Relaxed structures: P42/mnm IrO2(100) on P-4m2 AlInP2(100) [zincblende (110)]

3 cells of IrO2(100) on 2 of AlInP2(100), with [01-1] along [001]; the film is strained by +3.9% and +3.4% in the plane and −5.2% along its normal. The learned potential PET-MAD placed the film on the substrate, for up to three pairs of terminations. DFT then relaxed up to 6 Å on each side of the interface, with the rest of the substrate held and the rest of the film rigid, and the same atoms of each slab alone.

The interface (10 Al, 10 In, 18 Ir, 36 O and 20 P atoms), relaxed in r2SCAN+rVV10:
94
Lattice="0 5.688 0 -7.9992 0 0 0 0 44.8" pbc="T T F"
P -6.004 3.938 6.589
P -2.005 3.938 6.589
In -4.005 5.266 7.171
In -0.006 5.266 7.171
P -4 1.528 8.727
P 0 1.528 8.727
Al -5.999 2.82 8.678
Al -1.999 2.82 8.678
P -5.998 4.105 10.72
P -1.998 4.105 10.72
In -7.997 5.67 10.767
In -3.997 5.67 10.767
P -4 1.55 12.735
P 0 1.55 12.735
Al -5.999 2.844 12.735
Al -2 2.844 12.735
In -4 0 14.735
In 0 0 14.735
P -5.999 4.138 14.735
P -2 4.138 14.735
P -4 1.55 16.735
P 0 1.55 16.735
Al -5.999 2.844 16.735
Al -2 2.844 16.735
In -4 0 18.735
In 0 0 18.735
P -5.999 4.138 18.735
P -2 4.138 18.735
Al -6.028 2.845 20.739
Al -1.975 2.791 20.671
P -7.974 1.497 20.767
P -4.016 1.517 20.79
P -1.903 4.113 22.612
P -6.155 4.246 22.78
In -3.97 5.545 22.793
In -0.17 0.331 23.084
Al -1.701 2.392 24.192
P -6.098 2.593 24.263
P -3.975 1.73 24.534
O -6.161 0.459 25.824
O -0.988 2.645 25.75
O -3.762 4.567 25.773
Al -5.571 4.372 26.145
Ir -4.259 0.72 26.484
Ir -7.058 2.379 26.452
Ir -1.796 4.309 26.637
O -7.858 4.178 27.234
O -2.452 0.387 27.308
O -5.188 2.322 27.302
O -7.878 1.295 27.949
O -2.616 3.085 27.882
O -5.259 4.955 27.866
Ir -1.715 1.486 28.733
Ir -7.086 5.268 28.744
Ir -4.409 3.364 28.785
O -3.56 1.698 29.56
O -6.25 3.613 29.574
O -0.912 5.517 29.556
O -6.234 0.772 30.05
O -0.903 2.682 30.05
O -3.561 4.565 30.058
Ir -4.405 0.522 30.875
Ir -7.076 2.418 30.874
Ir -1.74 4.321 30.872
O -2.582 0.268 31.7
O -5.249 2.164 31.7
O -7.915 4.06 31.7
O -7.916 1.218 32.17
O -2.583 3.114 32.17
O -5.25 5.01 32.17
Ir -1.743 1.473 32.995
Ir -4.409 3.369 32.995
Ir -7.076 5.265 32.995
O -3.559 1.738 33.852
O -6.225 3.634 33.852
O -0.892 5.53 33.852
O -6.222 0.797 34.265
O -0.889 2.693 34.265
O -3.555 4.589 34.265
Ir -4.413 0.523 35.126
Ir -7.079 2.419 35.126
Ir -1.746 4.315 35.126
O -2.628 0.213 36.035
O -5.295 2.109 36.035
O -7.961 4.005 36.035
O -7.918 1.228 36.408
O -2.585 3.124 36.408
O -5.252 5.02 36.408
Ir -1.774 1.438 37.231
Ir -4.44 3.334 37.231
Ir -7.106 5.23 37.231
O -0.76 0.037 38.192
O -3.426 1.933 38.192
O -6.093 3.829 38.192

The strained slab of P42/mnm IrO2(100) alone (18 Ir and 36 O atoms), relaxed in r2SCAN+rVV10:
54
Lattice="0 5.688 0 -7.9992 0 0 0 0 25.6" pbc="T T F"
O -6.151 0.885 6.61
O -0.818 2.781 6.61
O -3.484 4.677 6.61
Ir -4.431 0.482 7.515
Ir -7.097 2.378 7.515
Ir -1.764 4.274 7.514
O -2.574 0.27 8.312
O -5.241 2.166 8.312
O -7.907 4.062 8.312
O -7.948 1.156 8.733
O -2.615 3.052 8.733
O -5.281 4.948 8.733
Ir -1.746 1.452 9.617
Ir -4.412 3.348 9.617
Ir -7.078 5.244 9.617
O -3.56 1.723 10.461
O -6.227 3.619 10.46
O -0.894 5.516 10.46
O -6.222 0.781 10.898
O -0.889 2.677 10.898
O -3.555 4.573 10.898
Ir -4.406 0.514 11.744
Ir -7.072 2.41 11.744
Ir -1.74 4.306 11.744
O -2.582 0.258 12.569
O -5.248 2.154 12.569
O -7.915 4.05 12.569
O -7.916 1.208 13.04
O -2.583 3.104 13.04
O -5.249 5 13.04
Ir -1.742 1.463 13.864
Ir -4.409 3.359 13.864
Ir -7.075 5.255 13.864
O -3.558 1.728 14.722
O -6.225 3.624 14.722
O -0.892 5.52 14.722
O -6.221 0.787 15.134
O -0.888 2.683 15.134
O -3.555 4.579 15.134
Ir -4.412 0.513 15.996
Ir -7.079 2.409 15.996
Ir -1.746 4.305 15.996
O -2.628 0.203 16.905
O -5.294 2.099 16.905
O -7.961 3.995 16.905
O -7.918 1.218 17.277
O -2.585 3.114 17.277
O -5.251 5.01 17.277
Ir -1.773 1.428 18.1
Ir -4.44 3.324 18.1
Ir -7.106 5.22 18.1
O -0.759 0.027 19.061
O -3.426 1.923 19.061
O -6.092 3.819 19.061

The interface (10 Al, 10 In, 18 Ir, 36 O and 20 P atoms), relaxed in r2SCAN+rVV10:
94
Lattice="0 5.688 0 -7.9992 0 0 0 0 46.08" pbc="T T F"
P -4.002 1.447 7.139
P -0.003 1.447 7.139
Al -6.002 2.474 7.814
Al -2.002 2.474 7.814
In -7.998 0.021 9.264
In -3.998 0.021 9.264
P -5.999 4.163 9.432
P -2 4.163 9.432
P -7.998 1.526 11.351
P -3.999 1.526 11.351
Al -5.998 2.829 11.409
Al -1.998 2.829 11.409
In -4 0 13.38
In 0 0 13.38
P -5.999 4.138 13.38
P -2 4.138 13.38
P -4 1.55 15.38
P 0 1.55 15.38
Al -5.999 2.844 15.38
Al -2 2.844 15.38
In -4 0 17.38
In 0 0 17.38
P -5.999 4.138 17.38
P -2 4.138 17.38
P -4 1.55 19.38
P 0 1.55 19.38
Al -5.999 2.844 19.38
Al -2 2.844 19.38
In -7.968 0.011 21.338
P -1.946 4.146 21.348
P -6.004 4.109 21.448
In -3.977 5.632 21.379
P -3.946 1.599 23.287
P -0.034 1.483 23.39
Al -6 2.673 23.416
Al -2.015 2.902 23.363
In -7.844 5.107 24.911
P -2.224 4.458 25.169
In -3.523 0.906 25.684
P -6.313 3.155 25.76
O -4.983 3.866 26.439
O -1.773 1.978 26.476
O -7.071 0.312 26.6
Ir -7.86 1.951 27.282
Ir -2.619 3.627 27.285
Ir -5.32 5.67 27.392
O -0.8 3.566 28.042
O -3.482 5.298 28.149
O -6.06 1.653 28.177
O -0.842 0.632 28.63
O -3.51 2.479 28.692
O -6.207 4.375 28.701
Ir -2.675 0.832 29.468
Ir -5.332 2.761 29.529
Ir -0.026 4.667 29.472
O -4.496 1.093 30.321
O -7.186 3 30.314
O -1.84 4.892 30.296
O -7.175 0.144 30.788
O -1.842 2.044 30.772
O -4.502 3.951 30.811
Ir -0.018 1.792 31.61
Ir -2.674 3.691 31.611
Ir -5.345 5.588 31.62
O -6.189 1.537 32.44
O -0.856 3.433 32.44
O -3.522 5.329 32.44
O -0.857 0.591 32.91
O -3.523 2.487 32.91
O -6.19 4.383 32.91
Ir -2.683 0.846 33.735
Ir -5.349 2.742 33.735
Ir -0.016 4.638 33.735
O -4.499 1.111 34.593
O -7.165 3.007 34.593
O -1.832 4.903 34.593
O -7.162 0.17 35.005
O -1.829 2.066 35.005
O -4.495 3.962 35.005
Ir -0.02 1.792 35.867
Ir -2.686 3.688 35.867
Ir -5.353 5.584 35.867
O -6.235 1.482 36.776
O -0.902 3.378 36.776
O -3.568 5.274 36.776
O -0.859 0.602 37.148
O -3.525 2.498 37.148
O -6.192 4.394 37.148
Ir -2.714 0.811 37.971
Ir -5.38 2.707 37.971
Ir -0.047 4.603 37.971
O -4.366 1.306 38.932
O -7.033 3.202 38.932
O -1.7 5.098 38.932
